Relaxed structures: KTaO3/LaGa0.75Sc0.25O3 on AgNbO3(001)

Each layer is strained to the substrate's lattice, and an alloy is one ordered cell. In a superlattice, the layers' middles were held while the interfaces relaxed.

Bulk LaGa0.75Sc0.25O3, strained in its (001) plane, started from a⁻a⁻c⁺ tilts (LaGa0.75Sc0.25O3), relaxed in r2SCAN:
{"group": "P-1", "cell": {"a": 5.555, "b": 5.555, "c": 7.888, "alpha": 90.01, "beta": 90.12, "gamma": 90.0}, "sites": [["Ga", "1a", 0, 0, 0], ["Ga", "1b", 0, 0, 0.5], ["Ga", "1e", 0.5, 0.5, 0], ["La", "2i", 0.0054, 0.5294, 0.7539], ["La", "2i", 0.4923, 0.0256, 0.7549], ["O", "2i", 0.0774, 0.0145, 0.2466], ["O", "2i", 0.204, 0.2828, 0.5393], ["O", "2i", 0.224, 0.2754, 0.9595], ["O", "2i", 0.2746, 0.7764, 0.9597], ["O", "2i", 0.2805, 0.7948, 0.5401], ["O", "2i", 0.4278, 0.5119, 0.2419], ["Sc", "1h", 0.5, 0.5, 0.5]]}

Bulk LaGa0.75Sc0.25O3, strained in its (001) plane, started from a⁻a⁻c⁻ tilts (LaGa0.75Sc0.25O3), relaxed in r2SCAN:
{"group": "P-1", "cell": {"a": 5.555, "b": 5.555, "c": 7.889, "alpha": 90.01, "beta": 90.12, "gamma": 90.0}, "sites": [["Ga", "1a", 0, 0, 0], ["Ga", "1b", 0, 0, 0.5], ["Ga", "1e", 0.5, 0.5, 0], ["La", "2i", 0.0054, 0.5294, 0.7539], ["La", "2i", 0.4923, 0.0256, 0.7549], ["O", "2i", 0.0774, 0.0145, 0.2466], ["O", "2i", 0.2041, 0.2828, 0.5393], ["O", "2i", 0.224, 0.2755, 0.9595], ["O", "2i", 0.2746, 0.7764, 0.9597], ["O", "2i", 0.2805, 0.7948, 0.5401], ["O", "2i", 0.4277, 0.5119, 0.2419], ["Sc", "1h", 0.5, 0.5, 0.5]]}

A superlattice of the two layers (10 Ga, 11 K, 13 La, 72 O, 3 Sc and 11 Ta atoms), relaxed in r2SCAN:
120
Lattice="5.555 0 0 0 5.555 0 -0.0525 -0.0066 47.7089" pbc="T T T"
O 4.233 1.451 0.014
O 4.135 4.233 0.015
Ta 5.527 0.024 0.094
Ga 2.794 2.802 0.066
O 0.094 0.009 2.005
K 2.789 0.018 2
O 2.708 2.787 2.025
K 5.55 2.797 2.001
O 1.386 1.393 4.044
O 4.176 1.391 3.987
Ta 2.775 2.787 3.953
O 1.388 4.181 4.044
O 4.176 4.181 3.987
Ta 0.009 0.01 4.07
K 2.781 0.004 6.021
O 5.543 0.005 6.026
K 0 2.782 6.021
O 2.791 2.782 6.028
Ta 0 0 8.026
O 1.387 1.39 8.025
O 4.165 1.387 8.027
Ta 2.777 2.777 8.026
O 1.39 4.168 8.025
O 4.168 4.165 8.027
O 0.001 0 10.033
K 2.777 0 10.033
K 0 2.777 10.033
O 2.777 2.778 10.033
Ta 0 0 12.039
O 1.387 1.39 12.04
O 4.165 1.387 12.039
Ta 2.777 2.777 12.039
O 1.39 4.168 12.04
O 4.168 4.165 12.039
O -0.001 0 14.046
K 2.778 0 14.046
K 0 2.778 14.046
O 2.778 2.777 14.046
O 1.389 1.382 16.039
Ta 2.772 2.773 16.049
O 1.383 4.159 16.041
Ta 0.002 5.55 16.049
O 4.166 1.386 16.072
O 4.163 4.163 16.068
K -0.004 2.76 18.046
K 2.776 5.542 18.041
O 2.722 2.774 18.063
O 0.043 5.549 18.064
O 4.06 1.272 20.034
O 4.251 4.074 19.995
Ta 2.788 2.766 20.082
Ta -0.013 5.541 20.082
O 1.332 1.436 20.168
O 1.519 4.289 20.211
O 2.92 2.776 22.02
O 5.343 5.535 22.024
K 0.015 2.76 22.193
La 2.799 5.529 22.341
O 1.504 1.273 23.869
O 1.456 4.205 23.892
Ga 2.762 2.754 24.041
Ga 0.035 5.527 24.064
O 4.161 1.348 24.253
O 4.138 4.197 24.257
La -0.011 2.679 25.928
O 0.346 0.083 26.013
O 2.429 2.788 25.964
La 2.769 5.488 25.979
O 3.943 1.103 27.722
O 4.463 3.939 27.68
Ga -0.022 0.011 27.986
Sc 2.779 2.789 27.986
O 1.095 1.606 28.266
O 1.583 4.455 28.264
La 2.721 0.152 29.992
O 3.157 2.719 30.026
La 0.016 2.945 29.977
O 5.122 5.468 29.985
O 1.225 1.528 31.613
O 1.506 4.31 31.614
Ga -0.02 -0.003 31.932
Ga 2.757 2.775 31.932
O 4.009 1.24 32.251
O 4.29 4.022 32.252
O 2.352 2.841 33.841
O 0.406 0.078 33.878
La 5.501 2.611 33.874
La 2.796 5.41 33.866
O 3.969 1.136 35.56
O 4.394 3.98 35.566
Ga -0.028 -0.004 35.876
Sc 2.749 2.774 35.876
O 1.105 1.568 36.187
O 1.529 4.412 36.193
La 2.703 0.138 37.887
O 3.146 2.707 37.912
La -0.002 2.937 37.879
O 5.093 5.47 37.875
O 1.209 1.522 39.509
O 1.487 4.305 39.508
Ga 2.745 2.77 39.815
Ga -0.043 5.548 39.81
O 3.994 1.237 40.137
O 4.271 4.021 40.137
O 2.354 2.834 41.721
La 2.772 5.398 41.749
O 0.366 0.065 41.757
La 5.494 2.604 41.752
O 3.911 1.074 43.503
O 4.431 3.923 43.511
Ga -0.022 5.534 43.729
Sc 2.722 2.756 43.763
O 1.033 1.611 44.008
O 1.581 4.464 44.015
O 5.216 5.511 45.726
La 2.74 0.055 45.765
O 3.026 2.74 45.778
La 5.485 2.842 45.757
O 1.367 1.362 47.441
O 1.313 4.16 47.44
